Relaxed point defects in LaTiSbO6 (P312)

Each is one defect in a periodic cell, named by the atoms that it adds and removes. Nearby atoms may have rearranged, and its site needn't be the most stable one. Unless it was free, the lattice is the bulk crystal's, which may come from another functional.

Sb in place of one Ti atom (La8O48Sb9Ti7, charge +1), loosely relaxed in r2SCAN:
72
Lattice="0 0 -10.3734 -5.2254 -9.0507 0 -10.4508 0 0" pbc="T T T"
O -6.19 -7.378 -8.874
O -11.416 -7.349 -8.886
O -8.814 -6.216 -8.872
O -3.58 -6.197 -8.875
O -11.095 -4.534 -8.885
O -5.905 -4.531 -8.875
O -8.812 -2.822 -8.883
O -3.586 -2.839 -8.873
O -6.213 -1.684 -8.886
O -0.987 -1.699 -8.884
O -8.498 -0.003 -8.874
O -3.271 -0.019 -8.888
Sb -13.03 -7.566 -7.781
Sb -7.874 -7.566 -7.782
Ti -10.45 -6.023 -7.781
Sb -5.225 -6.036 -7.782
Sb -10.449 -3.018 -7.783
Sb -5.226 -2.979 -7.783
Ti -7.847 -1.516 -7.782
Ti -2.601 -1.517 -7.783
O -9.488 -7.356 -6.677
O -4.265 -7.38 -6.69
O -12.089 -6.216 -6.69
O -6.87 -6.2 -6.69
O -9.803 -4.535 -6.681
O -4.543 -4.531 -6.691
O -6.863 -2.84 -6.691
O -1.634 -2.823 -6.681
O -9.46 -1.702 -6.679
O -4.232 -1.691 -6.676
O -7.18 -0.018 -6.676
O -1.95 -0.004 -6.691
La -5.225 -0.005 -5.174
La -13.006 -4.51 -5.148
La -7.884 -4.477 -5.147
La -10.468 -0.064 -5.148
O -11.424 -7.355 -3.69
O -6.186 -7.366 -3.69
O -8.815 -6.209 -3.686
O -3.59 -6.201 -3.69
O -11.081 -4.536 -3.701
O -5.895 -4.538 -3.693
O -8.824 -2.803 -3.698
O -3.584 -2.834 -3.69
O -6.208 -1.695 -3.689
O -0.998 -1.712 -3.697
O -8.5 -0.007 -3.689
O -3.266 -0.005 -3.692
Sb -13.073 -7.538 -2.595
Sb -7.827 -7.539 -2.595
Ti -10.451 -6.056 -2.596
Ti -5.224 -6.035 -2.596
Sb -10.453 -3.019 -2.595
Sb -5.225 -3.031 -2.595
Ti -7.822 -1.5 -2.593
Ti -2.632 -1.5 -2.594
O -9.474 -7.355 -1.5
O -4.264 -7.367 -1.5
O -12.082 -6.216 -1.5
O -6.856 -6.205 -1.498
O -9.822 -4.537 -1.492
O -4.553 -4.538 -1.5
O -6.87 -2.842 -1.504
O -1.633 -2.81 -1.494
O -9.453 -1.716 -1.489
O -4.245 -1.696 -1.498
O -7.185 -0.007 -1.499
O -1.949 -0.009 -1.502
La -13.019 -4.483 -0.045
La -7.901 -4.515 -0.041
La -10.432 -0.059 -0.041
La -5.227 0 -0.014
